Relaxed structures: GaAs/In0.1875Al0.25Ga0.5625As0.5P0.5 on GaAs(001)

Each layer is strained to the substrate's lattice, and an alloy is one quasirandom cell.

Bulk In0.1875Al0.25Ga0.5625As0.5P0.5, strained in its (001) plane (4 Al, 8 As, 9 Ga, 3 In and 8 P atoms), relaxed in r2SCAN+rVV10:
32
Lattice="7.9917 0 0 0 7.9917 0 0 0 11.2103" pbc="T T T"
In 7.967 3.954 0.635
Ga 7.923 0.027 0.658
Al 4.018 4.007 0.693
Ga 4.059 7.982 0.713
As 1.99 7.925 2.008
P 5.995 0.015 2.096
As 2.073 4.084 2.132
As 5.914 3.979 2.228
Al 6.02 6.08 3.502
Al 5.969 1.91 3.558
In 2.03 1.966 3.602
Ga 1.979 6.047 3.551
P 7.981 6.113 4.848
P 7.884 1.881 4.931
As 4.014 6.025 4.949
P 4.11 1.975 5.034
Ga 4.059 3.965 6.342
In 7.931 4.017 6.276
Ga 7.975 7.977 6.327
Ga 4.011 0.034 6.375
P 1.998 0.012 7.663
P 5.994 7.988 7.686
As 2.07 3.979 7.765
P 5.917 3.99 7.791
Ga 5.961 6.024 9.012
Ga 1.977 1.91 9.105
Al 6.01 1.959 9.059
Ga 2.03 6.075 9.055
P 7.973 1.885 10.398
As 7.967 6.088 10.38
As 4.01 1.977 10.505
As 4.023 6.015 10.487

A superlattice of the two layers (7 Al, 36 As, 36 Ga, 5 In and 12 P atoms), relaxed in r2SCAN:
96
Lattice="7.9917 0 0 0 7.9917 0 0 0 33.7695" pbc="T T T"
Ga 4.023 3.981 0.708
Ga 7.961 4.012 0.684
Ga 7.972 7.979 0.699
Ga 4.013 0.021 0.766
As 1.982 0.005 2.116
As 1.99 3.993 2.082
As 5.999 4.016 2.142
As 6.009 7.975 2.159
Ga 1.986 2.005 3.519
Ga 6.005 2.002 3.533
Ga 1.995 5.988 3.512
Ga 5.996 5.992 3.567
As 0.003 2.002 4.949
As 3.992 2 4.929
As 3.983 5.992 4.944
As 0.013 5.989 4.95
Ga 3.991 0.003 6.348
Ga 0.004 0 6.354
Ga 0.004 3.995 6.358
Ga 3.992 3.992 6.35
As 1.998 0 7.768
As 1.997 3.994 7.765
As 5.994 3.996 7.76
As 5.993 7.99 7.763
Ga 1.995 2 9.174
Ga 5.996 2 9.175
Ga 1.995 5.99 9.175
Ga 5.996 5.989 9.177
As 0.003 1.999 10.591
As 3.992 2.008 10.577
As 0.002 5.991 10.597
As 3.993 5.981 10.581
Ga 0.003 0.003 12.006
Ga 3.992 0 11.96
Ga 0.007 3.991 12.013
Ga 3.989 3.992 12.011
As 5.97 0.008 13.377
As 1.999 3.993 13.448
As 5.992 3.985 13.413
As 2.022 7.991 13.396
Ga 2.022 1.969 14.841
Ga 5.969 1.98 14.82
Ga 2.017 6.018 14.839
Ga 5.979 6.008 14.78
As 7.98 1.9 16.193
As 7.963 6.087 16.175
As 4.006 2.003 16.293
As 4.03 5.988 16.251
Al 4.026 4.017 17.708
In 7.958 4 17.69
Ga 4.057 7.972 17.683
Ga 7.927 7.983 17.698
As 2.007 7.914 19.017
P 5.978 0.006 19.101
As 2.085 4.094 19.151
As 5.9 3.985 19.262
Al 6.009 6.085 20.525
Al 5.966 1.903 20.567
In 2.035 1.964 20.601
Ga 1.994 6.049 20.574
P 7.887 1.881 21.931
P 7.983 6.117 21.854
P 4.109 1.973 22.042
As 4.016 6.026 21.977
In 7.933 4.017 23.281
Ga 7.977 7.981 23.332
Ga 4.012 0.039 23.389
Ga 4.061 3.96 23.354
P 1.998 0.014 24.668
P 5.997 0.001 24.691
As 2.072 3.979 24.774
P 5.919 3.99 24.8
Ga 5.961 6.029 26.016
Ga 1.98 1.907 26.11
Al 6.009 1.958 26.064
Ga 2.032 6.08 26.061
P 7.972 1.881 27.393
As 7.967 6.092 27.379
As 4.012 1.966 27.515
As 4.025 6.027 27.497
In 7.968 3.951 28.83
Ga 7.921 0.03 28.865
Al 4.018 4.007 28.888
Ga 4.062 7.982 28.96
As 1.968 7.925 30.234
P 6.021 0.018 30.334
As 2.074 4.082 30.317
As 5.914 3.978 30.411
Ga 1.948 6.027 31.749
Al 6.038 6.054 31.705
Al 5.987 1.938 31.772
In 2.011 1.981 31.806
As 4.006 6.029 33.098
P 7.977 6.006 33.097
P 4.107 1.971 33.21
P 7.887 1.991 33.184
